Relaxed crystal structures

K3SbO3 (P213), relaxed in r2SCAN+rVV10:
{"group": "P2_13", "cell": {"a": 8.27}, "sites": [["Sb", "4a", 0.2663, 0.2663, 0.2663], ["K", "4a", 0.0356, 0.0356, 0.0356], ["K", "4a", 0.5402, 0.5402, 0.5402], ["K", "4a", 0.7772, 0.7772, 0.7772], ["O", "12b", 0.036, 0.256, 0.311]]}

K3SbO4 (P2/c), relaxed in r2SCAN+rVV10:
{"group": "P2/c", "cell": {"a": 6.504, "b": 7.302, "c": 5.645, "beta": 108.36}, "sites": [["Sb", "2e", 0, 0.1144, 0.25], ["K", "2e", 0, 0.609, 0.25], ["K", "2f", 0.5, 0.8952, 0.25], ["K", "2f", 0.5, 0.3891, 0.25], ["O", "4g", 0.1685, 0.0887, -0.0075], ["O", "4g", 0.2099, 0.2974, 0.4309]]}

K3SbO4 (P-1), relaxed in r2SCAN+rVV10:
{"group": "P-1", "cell": {"a": 6.306, "b": 6.443, "c": 7.471, "alpha": 102.02, "beta": 96.91, "gamma": 105.95}, "sites": [["K", "2i", 0.1494, 0.2724, 0.4588], ["K", "2i", 0.1699, 0.2737, 0.9779], ["K", "2i", 0.3338, 0.7237, 0.8357], ["Sb", "2i", 0.3477, 0.8075, 0.3179], ["O", "2i", 0.065, 0.5757, 0.2748], ["O", "2i", 0.2686, 0.9775, 0.1553], ["O", "2i", 0.3278, 0.9418, 0.5746], ["O", "2i", 0.4866, 0.3862, 0.7677]]}

CsSbO3 (R-3), relaxed in r2SCAN+rVV10:
{"group": "R-3", "cell": {"a": 5.461, "c": 21.501}, "sites": [["Cs", "6c", 0, 0, 0.37], ["Sb", "6c", 0, 0, 0.1661], ["O", "18f", 0.3318, 0.076, 0.2202]]}

RbSbO3 (Pn-3), no spin, relaxed in r2SCAN+rVV10:
{"group": "Pn-3", "origin": 2, "cell": {"a": 9.714}, "sites": [["Rb", "4b", 0, 0, 0], ["Rb", "8e", 0.3972, 0.3972, 0.3972], ["Sb", "12g", 0.0934, 0.75, 0.25], ["O", "12f", 0.6137, 0.25, 0.25], ["O", "24h", 0.0418, 0.099, 0.7444]]}

RbSbO3 (Pn-3), relaxed in r2SCAN+rVV10:
{"group": "Pn-3", "origin": 2, "cell": {"a": 9.714}, "sites": [["Rb", "4b", 0, 0, 0], ["Rb", "8e", 0.3972, 0.3972, 0.3972], ["Sb", "12g", 0.0934, 0.75, 0.25], ["O", "12f", 0.6137, 0.25, 0.25], ["O", "24h", 0.0417, 0.0989, 0.7444]]}

RbSbO3 (P6322), relaxed in r2SCAN+rVV10:
{"group": "P6_322", "cell": {"a": 5.419, "c": 12.85}, "sites": [["Rb", "4f", "1/3", "2/3", -0.0397], ["Sb", "2b", 0, 0, 0.25], ["Sb", "2c", "1/3", "2/3", 0.25], ["O", "12i", 0.0704, 0.334, 0.1609]]}

RbSbO3 (Pnn2), relaxed in r2SCAN+rVV10:
{"group": "Pnn2", "cell": {"a": 9.697, "b": 9.695, "c": 9.692}, "sites": [["Rb", "4c", 0.7886, 0.7875, 0.785], ["Rb", "4c", 0.1436, 0.1452, 0.1493], ["Rb", "4c", 0.3486, 0.3503, 0.3548], ["Sb", "4c", 0.843, 0.498, -0.0029], ["Sb", "4c", 0.0023, 0.843, 0.498], ["Sb", "2b", 0, 0.5, 0.3402], ["Sb", "2b", 0, 0.5, 0.6543], ["O", "4c", 0.3636, -0.0025, -0.0037], ["O", "4c", 0.0003, 0.3636, -0.0058], ["O", "2a", 0, 0, 0.3636], ["O", "2a", 0, 0, 0.6366], ["O", "4c", 0.7927, 0.8458, 0.4986], ["O", "4c", 0.5034, 0.7905, 0.8449], ["O", "4c", 0.846, 0.5013, 0.7882], ["O", "4c", 0.709, 0.6492, 0.0064], ["O", "4c", 0.0116, 0.7069, 0.6486], ["O", "4c", 0.6495, 0.0091, 0.7046]]}
